Relaxed point defects in Ba2CdAs2 (Pnma)

Each is one defect in a periodic cell, named by the atoms that it adds and removes. Nearby atoms may have rearranged, and its site needn't be the most stable one. Unless it was free, the lattice is the bulk crystal's, which may come from another functional.

One Cd vacancy (As32Ba32Cd15), relaxed in r2SCAN:
79
Lattice="8.1108 -9.2784 0 8.1108 9.2784 0 16.2215 0 17.7284" pbc="T T T"
Ba 6.277 1.152 0.847
Ba 6.277 5.806 0.847
Ba 6.373 -3.487 0.858
Ba 14.483 1.168 0.858
As 9.521 -8.24 1.465
As 9.521 -3.358 1.465
As 9.452 1.2 1.466
As 9.452 5.758 1.466
Cd 16.987 -1.194 2.758
Cd 8.876 -1.125 2.758
Cd 8.83 3.479 2.809
As 13.872 3.479 3.316
As 14.126 -5.799 3.401
As 6.02 -1.151 3.374
As 14.131 -1.169 3.374
Ba 11.671 -8.066 3.798
Ba 11.671 -3.532 3.798
Ba 11.674 1.125 3.767
Ba 11.674 5.834 3.767
Ba 7.753 -3.668 4.849
Ba 15.864 1.348 4.849
Ba 15.766 -3.462 5.097
Ba 7.655 1.143 5.097
As 10.072 -1.178 5.5
As 18.183 -1.142 5.5
As 10.049 3.479 5.514
As 18.307 3.479 5.735
Cd 12.993 -1.154 6.038
Cd 12.916 3.479 5.982
Cd 12.993 8.113 6.038
Cd 12.923 -5.799 6.167
As 13.649 1.178 7.312
As 13.649 5.781 7.312
As 13.602 -3.453 7.438
As 21.713 1.133 7.438
Ba 18.56 -3.474 7.994
Ba 18.494 1.146 8.042
Ba 10.449 1.155 7.994
Ba 18.494 5.813 8.042
Ba 22.067 -1.186 9.69
Ba 13.957 -1.133 9.69
Ba 13.976 3.479 9.655
Ba 22.046 3.479 9.723
As 18.894 -5.799 10.315
As 18.887 -1.174 10.351
As 10.777 -1.145 10.351
As 18.87 3.479 10.368
Cd 19.524 -8.104 11.654
Cd 19.524 -3.494 11.654
Cd 19.512 1.157 11.678
Cd 19.512 5.802 11.678
As 22.363 -3.486 12.227
As 14.253 1.166 12.227
As 22.348 1.158 12.24
As 22.348 5.801 12.24
Ba 16.665 -5.799 12.621
Ba 16.667 -1.163 12.653
Ba 24.778 -1.157 12.653
Ba 16.671 3.479 12.688
Ba 20.741 -5.799 13.949
Ba 20.722 -1.172 13.943
Ba 20.722 8.131 13.943
Ba 20.696 3.479 13.972
As 18.291 -3.504 14.347
As 26.402 1.185 14.347
As 18.299 1.148 14.386
As 18.299 5.81 14.386
Cd 23.549 1.168 14.932
Cd 23.549 5.79 14.932
Cd 23.59 -3.471 14.957
Cd 15.479 1.151 14.957
As 22.938 -5.799 16.261
As 22.918 -1.15 16.259
As 22.913 3.479 16.274
As 22.918 8.109 16.259
Ba 18.005 -1.197 16.889
Ba 26.116 -1.122 16.889
Ba 26.094 3.479 16.893
Ba 26.088 -5.799 17.077
